Relaxed point defects in Na2Ta4O11 (R-3c)

Each is one defect in a periodic cell, named by the atoms that it adds and removes. Nearby atoms may have rearranged, and its site needn't be the most stable one. Unless it was free, the lattice is the bulk crystal's, which may come from another functional.

Ta in place of one O atom (Na12O65Ta25, charge +3), loosely relaxed in r2SCAN:
102
Lattice="-9.318 -5.3797 0 -9.318 5.3797 0 -3.106 -1.7932 -12.2283" pbc="T T T"
Na -9.296 -5.315 -12.152
Na -12.43 -3.563 -12.16
Ta -15.586 -1.856 -12.217
Ta -9.311 -1.787 -12.223
Ta -3.157 -1.805 -12.192
Na -12.441 -0.049 -12.136
Na -15.508 1.741 -12.139
O -11.702 -5.71 -11.149
O -14.624 -3.194 -11.109
O -8.354 -3.104 -11.131
O -10.918 -1.945 -11.099
O -4.733 -1.939 -11.109
O -14.884 -0.359 -11.112
O -8.613 -0.255 -11.084
O -11.431 2.224 -11.111
O -17.173 -1.999 -11.005
O -12.416 -3.594 -9.614
O -15.525 1.786 -9.611
O -9.313 1.809 -9.345
Ta -11.592 -5.383 -9.197
Ta -14.397 -3.463 -9.192
Ta -8.159 -3.374 -9.189
Ta -11.296 -1.968 -9.16
O -13.204 -1.36 -9.18
O -6.979 -1.38 -9.152
Ta -14.689 -0.025 -9.208
O -10.896 -0.01 -9.196
Ta -8.444 -0.013 -9.2
O -4.635 -0.031 -9.184
O -13.224 1.341 -9.235
Ta -11.326 1.924 -9.235
O -10.075 -4.025 -9.135
Ta -5.069 -1.993 -9.148
Ta -17.497 -1.927 -9.108
O -19.388 -1.295 -9.11
O -17.068 0.014 -9.126
O -6.966 1.297 -9.087
O -9.31 -1.774 -8.767
O -12.409 3.564 -8.791
O -15.529 -1.82 -8.717
O -11.765 -5.076 -7.272
O -14.005 -3.482 -7.257
O -14.798 0.322 -7.268
O -7.837 -3.417 -7.246
O -11.452 -2.269 -7.224
O -5.246 -2.302 -7.231
O -8.61 0.266 -7.164
O -11.098 1.86 -7.211
O -17.728 -2.103 -7.004
Na -9.51 -4.989 -6.871
Na -15.079 -1.737 -6.385
Ta -9.5 1.658 -6.251
Ta -12.421 -3.598 -6.109
Na -9.268 -1.821 -6.122
Na -3.093 -1.741 -6.136
Na -12.434 0.013 -6.05
Na -6.152 0.028 -6.148
Ta -15.514 1.75 -6.142
O -16.554 0.264 -5.117
O -10.73 -3.817 -5.029
O -13.153 -2.112 -5
O -6.867 -2.119 -5.005
O -4.031 0.443 -4.992
O -13.968 1.554 -4.953
O -10.163 3.32 -5.028
O -10.249 0.505 -4.939
O -7.729 1.979 -4.936
Ta -17.588 -1.481 -4.796
O -18.515 -0.178 -3.457
O -6.176 0.101 -3.5
O -12.41 -0.105 -3.423
Ta -10.428 -3.752 -3.119
O -8.458 -3.237 -3.12
Ta -13.455 -1.812 -3.06
O -10.62 -1.844 -3.051
O -4.614 -1.794 -3.109
Ta -6.98 -1.718 -3.117
O -8.473 -0.385 -3.122
O -14.77 -0.291 -3.054
Ta -4.15 0.094 -3.064
O -11.678 2.143 -3.068
O -15.013 -2.873 -3.024
O -2.275 -0.418 -3.032
Ta -10.458 0.091 -2.984
Ta -13.549 1.551 -3.035
Ta -16.652 0.359 -2.888
Ta -7.438 1.568 -2.929
Ta -10.239 3.48 -2.913
O -12.443 -3.535 -2.754
O -6.163 -3.461 -2.57
O -9.36 1.727 -2.487
O -10.206 -4.132 -1.197
O -6.895 -1.394 -1.162
O -4.603 0.232 -1.169
O -13.189 -1.517 -1.129
O -16.951 -0.048 -1.101
O -10.821 0.056 -1.088
O -13.396 1.29 -1.091
O -7.161 1.447 -1.046
O -10.048 3.826 -1.031
Na -12.436 -3.571 -0.077
Na -6.223 3.569 -0.03

Ta in place of one O atom (Na12O65Ta25, charge +5), loosely relaxed in r2SCAN:
102
Lattice="-9.318 -5.3797 0 -9.318 5.3797 0 -3.106 -1.7932 -12.2283" pbc="T T T"
Na -15.475 -5.32 -12.175
Na -18.576 -3.573 -12.184
Ta -15.545 -1.808 -12.198
Ta -9.352 -1.803 -12.155
Na -12.429 -3.641 -12.101
Na -18.594 -0.044 -12.076
O -11.819 -5.748 -11.076
O -14.572 -3.099 -11.134
O -10.934 -2.002 -11.086
O -4.835 -2.022 -11.12
O -17.164 -1.91 -11.104
O -8.636 -0.327 -11.145
O -14.921 -0.183 -11.08
O -11.476 2.255 -11.13
O -8.287 -3.159 -11.024
O -12.449 -3.606 -9.573
O -9.312 1.785 -9.631
Ta -5.118 -1.91 -9.314
O -13.147 1.265 -9.293
O -13.965 -5.382 -9.161
Ta -11.66 -5.429 -9.156
Ta -14.404 -3.368 -9.187
Ta -17.542 -1.968 -9.157
O -13.178 -1.399 -9.175
O -6.966 -1.296 -9.223
O -17.253 -0.009 -9.176
Ta -14.567 -0.038 -9.233
O -10.825 -0.036 -9.186
Ta -8.512 -0.007 -9.194
Ta -11.28 1.938 -9.193
O -10.181 -4.02 -9.149
Ta -8.265 -3.495 -9.15
Ta -11.26 -2.021 -9.147
O -19.511 -1.415 -9.139
O -6.979 1.339 -9.138
O -15.546 -1.756 -8.839
O -15.508 1.782 -8.831
O -9.305 -1.822 -8.728
O -12.54 3.512 -8.655
O -8.654 0.295 -7.27
O -10.895 1.894 -7.264
O -11.775 -5.086 -7.225
O -14.096 -3.438 -7.247
O -17.651 -2.284 -7.242
O -11.517 -2.29 -7.197
O -8.074 -3.527 -7.073
O -14.647 0.078 -7.141
Na -6.449 0.452 -6.912
O -5.695 -1.899 -6.766
Ta -15.643 1.481 -6.43
Na -11.88 3.644 -6.303
Na -9.42 -1.747 -6.158
Na -12.357 -0.092 -6.152
Ta -12.457 -3.608 -6.147
Na -15.496 -1.885 -6.054
Ta -9.299 1.77 -6.112
Na -9.339 -5.314 -6.041
O -13.17 -2.19 -4.96
O -4.203 0.243 -5.012
O -16.409 0.429 -5.045
O -10.233 0.463 -4.998
O -7.607 1.562 -5.026
O -14.106 1.948 -5.046
O -9.973 3.304 -4.998
O -10.948 -3.844 -4.923
Ta -5.224 -1.513 -4.943
O -12.428 0.057 -3.614
O -6.129 -0.139 -3.459
O -18.568 -0.014 -3.415
O -8.661 -2.986 -3.317
O -4.447 -1.816 -3.154
O -16.767 -1.83 -3.115
Ta -13.153 -1.765 -3.074
O -10.963 -1.731 -3.07
O -14.628 -0.369 -3.05
Ta -16.583 0.071 -3.085
Ta -10.469 0.274 -3.054
Ta -7.29 1.598 -3.117
O -11.639 2.196 -3.063
Ta -10.258 3.609 -3.077
Ta -10.44 -3.748 -3.044
O -8.553 -0.354 -3.045
O -2.331 -0.352 -3.034
O -5.31 2.113 -3
Ta -7.26 -1.797 -2.869
Ta -13.586 1.53 -2.949
O -6.263 -3.575 -2.751
Ta -4.193 0.33 -2.839
O -9.253 1.893 -2.718
O -12.363 -3.52 -2.467
O -16.961 0.147 -1.157
O -7.104 1.194 -1.18
O -10.009 3.9 -1.154
O -10.181 -4.017 -1.131
O -13.129 -1.397 -1.121
O -4.531 -0.011 -1.053
O -10.848 0.264 -1.144
O -13.409 1.422 -1.103
O -6.897 -1.607 -1.03
Na -12.444 3.56 -0.152
Ta -18.552 -0.025 -0.067
Na -9.291 1.84 -0.075

Ta in place of one O atom (Na12O65Ta25, charge +7), loosely relaxed in r2SCAN:
102
Lattice="-9.318 -5.3797 0 -9.318 5.3797 0 -3.106 -1.7932 -12.2283" pbc="T T T"
Ta -12.453 -7.138 -12.176
Ta -15.509 -1.827 -12.218
Ta -9.334 -1.842 -12.163
Na -6.277 0.018 -12.22
Na -9.245 -5.322 -12.081
Na -12.401 -3.541 -12.118
Na -15.546 1.725 -12.06
Na -12.426 -0.079 -11.971
O -11.733 -5.705 -11.172
O -11.436 2.183 -11.185
O -14.59 -3.154 -11.124
O -8.369 -3.128 -11.109
O -17.2 -1.994 -11.09
O -10.916 -1.992 -11.072
O -4.747 -1.91 -11.147
O -14.883 -0.357 -11.09
O -8.656 -0.243 -11.08
O -12.412 -3.61 -9.636
O -6.226 -3.554 -9.59
Ta -17.546 -1.88 -9.253
O -19.307 -1.119 -9.262
O -11.081 -0.06 -9.296
O -13.315 1.353 -9.289
Ta -11.422 1.801 -9.332
O -13.927 -5.407 -9.186
Ta -11.586 -5.375 -9.18
Ta -14.376 -3.41 -9.192
Ta -5.022 -1.971 -9.209
Ta -14.795 -0.03 -9.173
Ta -8.374 0.029 -9.216
O -6.934 1.288 -9.221
O -9.386 1.831 -9.169
O -10.093 -3.931 -9.077
Ta -8.158 -3.293 -9.148
Ta -11.311 -2.014 -9.113
O -13.301 -1.457 -9.113
O -6.972 -1.377 -9.135
O -16.997 0.054 -9.133
O -12.352 3.538 -8.846
O -15.614 -1.841 -8.668
O -9.32 -1.691 -8.729
O -11.771 -5.113 -7.26
O -14.011 -3.542 -7.239
O -7.805 -3.378 -7.206
O -11.473 -2.309 -7.178
O -5.198 -2.218 -7.219
O -14.792 0.351 -7.228
O -11.32 1.727 -7.227
O -17.864 -2.017 -7.052
O -8.561 0.343 -7.143
Na -9.611 -4.667 -6.869
Na -14.917 -1.73 -6.368
Ta -9.721 1.597 -6.362
Na -6.097 -0.026 -6.29
Ta -6.113 -3.511 -6.201
Na -3.138 -1.716 -6.154
Ta -12.461 -3.653 -6.094
Na -9.271 -1.728 -6.138
Na -12.525 -0.049 -6.043
Ta -17.601 -1.469 -5.247
O -16.57 0.162 -5.078
O -10.703 -3.871 -4.989
O -10.288 0.441 -5.022
O -10.091 3.234 -5.035
O -13.163 -2.179 -4.936
O -6.862 -2.132 -4.94
O -4.046 0.398 -4.942
O -14.004 1.574 -4.91
O -7.394 2.366 -4.804
O -6.153 -0.026 -3.452
O -18.076 -0.843 -3.364
O -12.437 -0.09 -3.437
O -8.516 -3.353 -3.153
Ta -10.548 -3.631 -3.107
Ta -7.191 -1.766 -3.09
O -8.567 -0.418 -3.114
O -2.104 -0.302 -3.113
O -4.247 -1.856 -3.031
Ta -13.419 -1.809 -3.023
O -10.735 -1.778 -3.038
O -14.798 -0.282 -3.032
Ta -4.126 0.006 -3.03
Ta -10.478 0.209 -2.999
Ta -13.547 1.547 -3.009
O -11.575 2.024 -3.031
Ta -16.573 0.415 -2.882
Ta -7.271 1.444 -2.877
O -15.077 -2.787 -2.802
O -9.178 1.886 -2.838
Ta -10.384 3.503 -2.796
O -12.52 -3.563 -2.705
O -6.167 -3.391 -2.541
O -10.16 -4.196 -1.269
O -6.945 -1.392 -1.179
O -4.647 0.2 -1.178
O -13.092 -1.488 -1.143
O -16.939 -0.026 -1.133
O -10.747 0.186 -1.121
O -13.378 1.295 -1.098
O -7.266 1.377 -1.031
O -10.156 3.739 -0.993
Na -6.208 3.531 -0.103

Ta in place of one O atom (Na12O65Ta25, charge -1), loosely relaxed in r2SCAN:
102
Lattice="-9.318 -5.3797 0 -9.318 5.3797 0 -3.106 -1.7932 -12.2283" pbc="T T T"
Na -12.419 -3.596 -12.192
Ta -15.502 -1.786 -12.193
Ta -3.163 -1.806 -12.208
Na -15.524 1.789 -12.17
Na -9.317 1.787 -12.17
O -11.774 -5.692 -11.105
O -14.573 -3.172 -11.117
O -8.354 -3.154 -11.094
O -17.144 -1.964 -11.08
O -10.958 -1.959 -11.107
O -14.856 -0.291 -11.069
O -8.66 -0.308 -11.111
O -11.494 2.224 -11.109
O -4.75 -1.94 -11.026
O -12.433 -3.577 -9.585
O -9.302 1.815 -9.575
O -6.209 -3.575 -9.432
Ta -11.564 -5.357 -9.188
O -10.104 -4.019 -9.197
Ta -14.398 -3.424 -9.188
Ta -8.198 -3.389 -9.178
Ta -11.303 -1.951 -9.179
Ta -17.504 -1.924 -9.152
O -19.407 -1.325 -9.175
O -13.179 -1.316 -9.185
O -10.887 0.018 -9.192
Ta -8.481 -0.001 -9.223
Ta -11.278 1.963 -9.188
Ta -5.058 -1.969 -9.071
O -7.005 -1.357 -9.125
O -17.106 0.022 -9.127
Ta -14.657 0.005 -9.123
O -4.671 0.004 -9.112
O -6.97 1.305 -9.111
O -13.206 1.386 -9.098
O -15.526 -1.793 -8.797
O -9.34 -1.777 -8.785
O -12.401 3.598 -8.747
O -11.723 -5.045 -7.26
O -14.071 -3.37 -7.25
O -8.694 0.312 -7.263
O -10.919 1.955 -7.252
O -7.999 -3.413 -7.177
O -17.659 -2.262 -7.227
O -11.501 -2.269 -7.248
O -14.789 0.281 -7.19
O -5.288 -2.036 -7.062
Na -6.41 0.382 -6.749
Na -11.995 3.683 -6.339
Na -9.411 -1.715 -6.177
Na -9.328 -5.342 -6.052
Ta -6.404 -3.677 -6.121
Ta -12.46 -3.599 -6.111
Na -15.52 -1.774 -6.113
Na -12.473 0.039 -6.058
Ta -9.318 1.766 -6.11
O -4.173 0.356 -5.129
O -10.845 -3.804 -5.006
O -13.097 -2.118 -4.981
O -16.522 0.407 -4.969
O -10.299 0.466 -5.008
O -7.665 1.599 -5.023
O -13.9 1.758 -4.98
O -10.006 3.293 -5.012
Ta -5.225 -1.634 -4.902
O -12.431 -0.026 -3.464
O -18.624 -0.068 -3.41
O -6.137 -0.1 -3.426
O -8.585 -3.223 -3.241
Ta -10.462 -3.821 -3.078
Ta -7.169 -1.894 -3.122
O -10.842 -1.814 -3.066
O -8.55 -0.403 -3.139
O -2.298 -0.406 -3.101
Ta -10.439 0.145 -3.057
Ta -7.325 1.558 -3.089
O -11.621 2.182 -3.055
O -5.406 2.182 -3.077
Ta -10.173 3.531 -3.053
O -7.716 3.523 -3.06
Ta -13.266 -1.814 -3.029
O -14.748 -0.486 -3.037
Ta -16.661 0.107 -3.001
Ta -4.206 0.184 -2.959
Ta -13.562 1.548 -2.978
O -4.461 -1.833 -2.919
O -12.411 -3.575 -2.623
O -15.532 1.739 -2.612
O -9.297 1.779 -2.645
O -10.257 -4.05 -1.128
O -13.091 -1.48 -1.111
O -6.908 -1.493 -1.136
O -17.028 0.124 -1.094
O -4.537 0.139 -1.055
O -10.786 0.154 -1.112
O -13.377 1.318 -1.064
O -7.141 1.307 -1.145
O -10.054 3.883 -1.111
Na -6.236 -3.594 -0.055
Na -9.289 1.79 -0.064
Na -12.422 -3.561 -0.008
Ta -6.245 -0.06 -0.04

Ta in place of one O atom (Na12O65Ta25, charge +2, atomic moments summing to 0.8 μB), loosely relaxed in r2SCAN:
102
Lattice="-9.318 -5.3797 0 -9.318 5.3797 0 -3.106 -1.7932 -12.2283" pbc="T T T"
Na -9.298 -5.316 -12.186
Na -12.429 -3.571 -12.167
Ta -15.59 -1.854 -12.221
Ta -3.17 -1.8 -12.18
Na -12.443 -0.05 -12.162
Na -15.516 1.755 -12.148
O -11.711 -5.698 -11.135
O -14.62 -3.191 -11.113
O -8.36 -3.106 -11.122
O -10.924 -1.954 -11.102
O -4.746 -1.931 -11.103
O -14.875 -0.347 -11.127
O -8.618 -0.267 -11.085
O -11.445 2.24 -11.102
O -17.167 -1.991 -11.02
O -12.413 -3.597 -9.611
O -6.209 -3.584 -9.612
O -9.316 1.805 -9.407
Ta -11.584 -5.385 -9.186
Ta -14.39 -3.453 -9.194
Ta -8.165 -3.378 -9.18
Ta -11.295 -1.972 -9.162
O -13.211 -1.369 -9.192
Ta -14.697 -0.019 -9.22
O -10.919 -0.012 -9.196
Ta -8.438 -0.006 -9.189
O -4.638 -0.027 -9.179
O -13.227 1.343 -9.243
Ta -11.324 1.916 -9.221
O -10.078 -4.022 -9.118
Ta -5.068 -1.989 -9.13
Ta -17.505 -1.933 -9.099
O -6.979 -1.373 -9.144
O -19.381 -1.285 -9.114
O -17.056 0.014 -9.142
O -6.964 1.303 -9.091
O -9.313 -1.773 -8.779
O -12.407 3.566 -8.792
O -15.526 -1.815 -8.74
O -11.766 -5.077 -7.26
O -14.011 -3.477 -7.263
O -14.794 0.33 -7.282
O -7.831 -3.419 -7.242
O -11.464 -2.26 -7.229
O -5.243 -2.304 -7.227
O -8.647 0.259 -7.197
O -11.066 1.888 -7.221
O -17.701 -2.138 -7.073
Na -9.48 -5.058 -6.771
Na -15.092 -1.729 -6.424
Ta -9.47 1.672 -6.209
Ta -12.424 -3.596 -6.103
Na -9.293 -1.816 -6.118
Na -3.085 -1.758 -6.117
Na -12.422 0.005 -6.057
Na -6.181 0.032 -6.11
Ta -15.52 1.729 -6.114
O -16.487 0.258 -5.104
O -10.754 -3.786 -5.029
O -13.165 -2.105 -5.006
O -6.865 -2.12 -5.006
O -4.036 0.45 -4.991
O -10.27 0.466 -4.959
O -13.935 1.569 -4.968
O -7.768 1.823 -4.978
O -10.117 3.26 -4.997
Ta -17.484 -1.542 -4.713
O -18.557 -0.11 -3.498
O -6.169 0.087 -3.494
O -12.418 -0.1 -3.426
Ta -10.437 -3.753 -3.11
O -8.472 -3.213 -3.111
Ta -13.454 -1.799 -3.064
O -10.642 -1.833 -3.068
O -4.602 -1.79 -3.105
Ta -6.983 -1.713 -3.114
O -8.484 -0.388 -3.114
Ta -4.157 0.103 -3.059
O -11.667 2.134 -3.067
O -14.998 -2.888 -3.037
O -2.28 -0.404 -3.033
O -14.775 -0.295 -3.033
Ta -10.461 0.102 -2.994
Ta -13.547 1.555 -3.043
Ta -7.434 1.58 -2.954
Ta -16.69 0.383 -2.872
Ta -10.224 3.501 -2.926
O -12.453 -3.531 -2.745
O -6.157 -3.455 -2.602
O -9.355 1.737 -2.485
O -10.219 -4.108 -1.181
O -6.887 -1.407 -1.159
O -4.594 0.222 -1.158
O -13.186 -1.518 -1.128
O -16.959 -0.012 -1.073
O -10.823 0.054 -1.094
O -13.392 1.297 -1.095
O -7.159 1.431 -1.049
O -10.042 3.845 -1.03
Na -12.433 -3.57 -0.064
Ta -6.209 0.014 0.001
Na -6.229 3.574 -0.004

Ta in place of one O atom (Na12O65Ta25, charge +4, atomic moments summing to 0.8 μB), loosely relaxed in r2SCAN:
102
Lattice="-9.318 -5.3797 0 -9.318 5.3797 0 -3.106 -1.7932 -12.2283" pbc="T T T"
Na -12.418 -3.551 -12.157
Ta -15.578 -1.859 -12.217
Ta -9.324 -1.78 -12.226
Ta -3.136 -1.786 -12.173
Na -9.283 -5.292 -12.135
Na -12.423 -0.063 -12.115
Na -15.523 1.734 -12.12
O -11.684 -5.705 -11.16
O -14.625 -3.193 -11.111
O -8.358 -3.096 -11.136
O -10.922 -1.932 -11.101
O -4.729 -1.944 -11.121
O -14.886 -0.366 -11.109
O -8.62 -0.241 -11.088
O -11.413 2.236 -11.102
O -17.18 -2.004 -11.002
O -12.41 -3.597 -9.622
O -15.52 1.788 -9.613
O -9.31 1.809 -9.296
Ta -11.588 -5.381 -9.186
Ta -14.39 -3.456 -9.193
Ta -8.153 -3.363 -9.197
Ta -11.294 -1.973 -9.158
Ta -5.055 -1.99 -9.171
O -13.215 -1.377 -9.177
O -6.969 -1.384 -9.156
Ta -14.695 -0.03 -9.207
O -10.917 -0.014 -9.193
Ta -8.427 -0.011 -9.211
O -4.622 -0.032 -9.194
O -13.229 1.34 -9.237
Ta -11.328 1.907 -9.227
O -10.072 -4.012 -9.131
Ta -17.498 -1.918 -9.123
O -19.372 -1.271 -9.104
O -17.054 0.021 -9.131
O -6.951 1.286 -9.091
O -9.303 -1.768 -8.775
O -12.401 3.561 -8.798
O -15.538 -1.824 -8.701
O -11.763 -5.075 -7.274
O -14 -3.49 -7.255
O -14.787 0.322 -7.26
O -7.826 -3.424 -7.242
O -11.447 -2.275 -7.222
O -5.232 -2.286 -7.229
O -8.602 0.229 -7.161
O -11.095 1.872 -7.2
O -17.734 -2.089 -6.961
Na -9.524 -4.946 -6.901
Na -15.048 -1.736 -6.377
Ta -9.497 1.6 -6.26
Na -6.144 0.025 -6.168
Ta -15.484 1.78 -6.178
Ta -12.423 -3.595 -6.106
Na -9.268 -1.844 -6.127
Na -3.08 -1.729 -6.146
Na -12.443 0.011 -6.051
O -16.535 0.2 -5.1
O -10.726 -3.829 -5.029
O -13.142 -2.104 -4.997
O -6.869 -2.147 -4.99
O -4.028 0.442 -4.988
O -7.773 1.961 -4.962
O -10.148 3.326 -4.997
Ta -17.616 -1.47 -4.883
O -10.27 0.489 -4.942
O -13.987 1.555 -4.932
O -18.506 -0.203 -3.482
O -6.18 0.106 -3.516
O -12.417 -0.093 -3.411
Ta -10.432 -3.764 -3.125
O -8.457 -3.253 -3.125
O -15.037 -2.842 -3.061
Ta -13.455 -1.807 -3.06
O -4.644 -1.792 -3.101
Ta -6.986 -1.711 -3.114
O -8.474 -0.392 -3.132
Ta -4.162 0.097 -3.065
O -10.617 -1.854 -3.048
O -2.282 -0.421 -3.016
O -14.78 -0.274 -3.035
Ta -10.46 0.07 -2.981
Ta -13.566 1.562 -3.016
Ta -7.437 1.565 -2.951
O -11.703 2.18 -3.024
Ta -16.636 0.389 -2.889
Ta -10.272 3.482 -2.858
O -12.45 -3.533 -2.762
O -6.18 -3.453 -2.508
O -9.363 1.726 -2.543
O -10.197 -4.157 -1.208
O -6.911 -1.379 -1.161
O -4.618 0.248 -1.179
O -13.191 -1.516 -1.134
O -16.967 -0.073 -1.133
O -10.817 0.066 -1.09
O -13.398 1.29 -1.08
O -7.173 1.448 -1.07
O -10.026 3.805 -1.02
Na -12.439 -3.57 -0.07
Na -6.221 3.562 -0.033

Ta in place of one O atom (Na12O65Ta25, charge +6, atomic moments summing to 0.7 μB), loosely relaxed in r2SCAN:
102
Lattice="-9.318 -5.3797 0 -9.318 5.3797 0 -3.106 -1.7932 -12.2283" pbc="T T T"
Ta -15.532 -1.829 -12.215
Ta -9.337 -1.826 -12.179
Ta -3.126 -1.782 -12.175
Na -9.261 -5.318 -12.11
Na -12.395 -3.554 -12.127
Na -15.542 1.743 -12.064
Na -12.42 -0.064 -12.006
O -11.693 -5.726 -11.174
O -14.588 -3.158 -11.135
O -8.364 -3.113 -11.122
O -17.191 -1.986 -11.05
O -10.921 -1.966 -11.084
O -4.72 -1.929 -11.131
O -14.887 -0.353 -11.092
O -8.645 -0.237 -11.082
O -11.431 2.177 -11.144
O -12.398 -3.607 -9.655
O -6.214 -3.558 -9.605
O -11.073 -0.05 -9.258
Ta -11.389 1.813 -9.282
O -13.897 -5.41 -9.197
Ta -11.586 -5.375 -9.181
Ta -14.359 -3.412 -9.202
Ta -8.153 -3.295 -9.162
Ta -5.013 -1.984 -9.184
Ta -17.535 -1.868 -9.2
O -6.957 -1.381 -9.155
O -19.306 -1.129 -9.196
Ta -14.774 -0.025 -9.176
Ta -8.35 0.028 -9.219
O -6.899 1.271 -9.213
O -13.296 1.361 -9.243
O -9.346 1.83 -9.182
O -10.086 -3.932 -9.094
Ta -11.3 -2.008 -9.12
O -13.284 -1.45 -9.132
O -16.994 0.06 -9.124
O -9.311 -1.687 -8.753
O -12.346 3.54 -8.821
O -15.59 -1.838 -8.68
O -11.765 -5.099 -7.266
O -14.002 -3.532 -7.255
O -7.813 -3.352 -7.232
O -11.463 -2.3 -7.192
O -5.216 -2.232 -7.218
O -14.798 0.347 -7.235
O -11.194 1.781 -7.2
O -8.52 0.327 -7.148
O -17.79 -1.991 -6.987
Na -9.56 -4.775 -6.869
Na -14.973 -1.743 -6.39
Na -6.127 -0.006 -6.251
Ta -9.588 1.632 -6.313
Ta -6.146 -3.537 -6.184
Na -9.27 -1.744 -6.164
Na -3.111 -1.74 -6.164
Ta -12.45 -3.644 -6.096
Na -12.478 -0.017 -6.054
O -16.619 0.254 -5.15
Ta -17.59 -1.444 -5.088
O -10.723 -3.877 -4.993
O -13.152 -2.153 -4.969
O -4.062 0.42 -4.955
O -10.221 0.47 -4.988
O -10.105 3.265 -4.992
O -6.88 -2.137 -4.942
O -13.996 1.575 -4.928
O -7.573 2.183 -4.861
O -12.421 -0.091 -3.458
O -6.186 -0.051 -3.473
O -18.327 -0.568 -3.412
Ta -10.539 -3.674 -3.104
O -8.533 -3.332 -3.142
Ta -7.194 -1.809 -3.08
O -8.565 -0.413 -3.054
O -2.198 -0.31 -3.073
O -4.319 -1.856 -3.032
Ta -13.404 -1.81 -3.048
O -10.743 -1.801 -3.033
O -14.765 -0.301 -3.048
Ta -4.179 0.02 -3.039
Ta -10.476 0.195 -2.993
Ta -13.573 1.532 -3.02
O -11.611 2.028 -3.02
O -15.055 -2.845 -2.93
Ta -16.599 0.336 -2.902
Ta -7.294 1.432 -2.914
O -9.189 1.931 -2.783
Ta -10.437 3.51 -2.81
O -12.523 -3.566 -2.712
O -6.188 -3.445 -2.565
O -10.17 -4.193 -1.243
O -6.923 -1.413 -1.17
O -4.649 0.218 -1.175
O -13.116 -1.487 -1.147
O -16.946 -0.119 -1.146
O -10.765 0.189 -1.115
O -13.394 1.287 -1.098
O -7.233 1.392 -1.049
O -10.159 3.754 -1.001
Na -6.208 3.53 -0.085
Na -3.15 1.814 -0.014

Ta in place of one Na atom (Na11O66Ta25, charge +4), relaxed in r2SCAN:
102
Lattice="-9.318 -5.3797 0 -9.318 5.3797 0 -3.106 -1.7932 -12.2283" pbc="T T T"
Na -18.618 -3.565 -12.222
Ta -15.478 -1.834 -12.165
Ta -9.424 -1.799 -12.222
Na -12.465 0.031 -12.215
Na -15.53 1.775 -12.173
O -11.689 -5.633 -11.174
O -4.76 -1.89 -11.196
O -11.452 2.233 -11.167
O -8.379 -3.096 -11.102
O -17.107 -1.977 -11.056
O -10.995 -2.002 -11.061
O -14.822 -0.35 -11.061
O -8.763 -0.275 -11.079
O -14.568 -3.143 -11.048
O -12.432 -3.684 -9.456
O -6.152 -3.542 -9.548
O -9.403 1.84 -9.469
Ta -11.426 -5.412 -9.253
Ta -5.102 -1.846 -9.295
O -19.256 -1.181 -9.295
O -4.923 0.031 -9.256
O -13.165 1.192 -9.279
Ta -11.398 1.881 -9.267
Ta -8.134 -3.35 -9.209
O -7.071 -1.368 -9.164
Ta -8.56 0.02 -9.197
O -10.056 -3.976 -9.106
Ta -14.417 -3.414 -9.101
Ta -17.467 -1.971 -9.132
Ta -11.301 -2.029 -9.14
O -3.107 -1.771 -9.108
O -13.224 -1.453 -9.068
O -16.944 0.041 -9.111
Ta -14.717 -0.018 -9.124
O -10.871 -0.045 -9.104
O -7.091 1.426 -9.086
O -9.332 -1.785 -8.676
O -15.529 -1.801 -8.579
O -11.814 -5.5 -7.231
O -14.07 -3.66 -7.153
O -7.655 -3.317 -7.241
O -11.46 -2.483 -7.198
O -17.874 -2.111 -7.172
O -4.874 -2.118 -7.24
O -14.65 0.399 -7.174
O -8.823 0.401 -7.219
O -11.282 2.248 -7.229
Na -9.293 -1.783 -6.151
Ta -12.409 -3.702 -6.11
Ta -6.149 -3.52 -6.146
Na -15.549 -1.805 -6.118
Ta -3.128 -1.8 -6.066
Na -18.588 -0.032 -6.108
Na -12.462 -0.044 -6.072
Na -6.235 0.047 -6.137
Ta -9.394 1.821 -6.14
O -3.814 -0.179 -5.102
O -13.473 2.171 -5.089
O -10.72 3.418 -5.082
O -10.79 -3.927 -5.005
O -13.105 -2.32 -5.001
O -6.766 -2.045 -5.032
O -16.306 0.537 -5.018
O -10.372 0.573 -5.011
O -7.838 1.772 -5.034
O -12.434 0.005 -3.561
O -6.195 0.05 -3.626
O -18.611 -0.104 -3.488
O -8.554 -3.021 -3.215
Ta -10.345 -3.682 -3.121
O -16.753 -1.811 -3.113
O -10.914 -1.763 -3.126
Ta -7.013 -1.752 -3.102
O -14.636 -0.371 -3.06
O -8.524 -0.36 -3.112
Ta -16.611 0.078 -3.091
Ta -10.454 0.252 -3.064
Ta -7.325 1.632 -3.076
Ta -13.165 -1.817 -3.034
O -5.333 2.144 -3.027
O -4.794 -1.792 -2.897
Ta -4.308 0.182 -2.929
Ta -13.593 1.57 -2.935
O -11.672 2.146 -2.879
Ta -10.368 3.631 -2.948
O -2.494 -0.584 -2.807
O -9.313 1.916 -2.809
O -12.346 -3.651 -2.75
O -6.254 -3.597 -2.722
O -10.194 -4.048 -1.206
O -16.988 0.15 -1.182
O -7.22 1.32 -1.157
O -13.04 -1.525 -1.134
O -6.939 -1.454 -1.144
O -10.787 0.152 -1.136
O -4.634 0.206 -1.074
O -13.401 1.308 -1.081
O -9.975 3.876 -1.103
Ta -9.274 -5.337 -0.035
Na -12.344 -3.606 -0.044
Na -6.234 -3.578 -0.042
Na -9.339 -1.781 0
